Relaxed surfaces of InZnI3 (Pmma)

Miller indices refer to the conventional cell with roughly a = 8.6 Å, b = 4.2 Å, c = 10.1 Å. A slab's termination, or an adsorbate's site, needn't be the most stable one. Unless it was free, the lattice is the bulk crystal's, which may come from another functional.

A (011) slab (18 I, 6 In and 6 Zn atoms), relaxed in r2SCAN+rVV10:
30
Lattice="8.5506 0 0 0 11.0613 0 0 0 25.8009" pbc="T T F"
In 2.138 2.596 7.328
I 0.029 9.193 7.943
I 4.246 9.193 7.943
Zn 6.413 8.001 8.356
I 2.138 5.345 8.875
I 6.413 5.523 8.982
I 0.102 1.869 9.789
I 4.174 1.869 9.789
In 2.138 10.085 10.49
Zn 2.138 3.395 10.56
In 6.413 10.523 11.181
Zn 6.413 6.131 11.563
I 4.346 7.644 12.054
I 8.48 7.644 12.054
I 6.413 3.821 12.759
I 2.138 4.088 13.042
I 0.07 0.266 13.747
I 4.205 0.266 13.747
Zn 2.138 1.778 14.238
In 2.138 8.448 14.62
Zn 6.413 4.514 15.241
In 6.413 8.886 15.311
I 4.377 6.04 16.012
I 8.449 6.04 16.012
I 2.138 2.386 16.819
I 6.413 2.565 16.925
Zn 2.138 10.969 17.445
I 4.304 9.778 17.858
I 8.522 9.778 17.858
In 6.413 5.313 18.473

A (011) slab (30 I, 10 In and 10 Zn atoms), relaxed in r2SCAN+rVV10:
50
Lattice="8.5506 0 0 0 11.0613 0 0 0 33.5336" pbc="T T F"
In 2.138 2.738 7.338
I 4.278 9.225 8.074
I 8.548 9.225 8.074
Zn 6.413 7.948 8.394
I 2.138 5.452 8.936
I 6.413 5.471 8.994
I 0.109 1.957 9.78
I 4.166 1.957 9.78
Zn 2.138 3.483 10.598
In 2.138 10.278 10.694
In 6.413 10.522 10.946
Zn 6.413 6.107 11.57
I 4.371 7.647 12.077
I 8.455 7.647 12.077
I 6.413 3.85 12.863
I 2.138 4.132 13.08
I 0.086 0.323 13.642
I 4.189 0.323 13.642
Zn 2.138 1.813 14.29
In 6.413 8.569 14.762
In 2.138 8.846 14.817
Zn 6.413 4.53 15.398
I 4.373 6.044 16.008
I 8.453 6.044 16.008
I 6.413 2.275 16.711
I 2.138 2.482 16.823
I 0.098 9.775 17.526
I 4.178 9.775 17.526
Zn 2.138 0.228 18.135
In 6.413 6.972 18.716
In 2.138 7.25 18.771
Zn 6.413 2.945 19.244
I 4.362 4.435 19.891
I 8.464 4.435 19.891
I 6.413 0.625 20.454
I 2.138 0.907 20.671
I 0.096 8.171 21.456
I 4.18 8.171 21.456
Zn 2.138 9.711 21.964
In 2.138 5.297 22.588
In 6.413 5.541 22.839
Zn 6.413 1.274 22.935
I 4.384 2.801 23.753
I 8.442 2.801 23.753
I 2.138 10.348 24.54
I 6.413 10.367 24.598
Zn 2.138 7.871 25.139
I 0.002 6.593 25.46
I 4.273 6.593 25.46
In 6.413 2.019 26.195
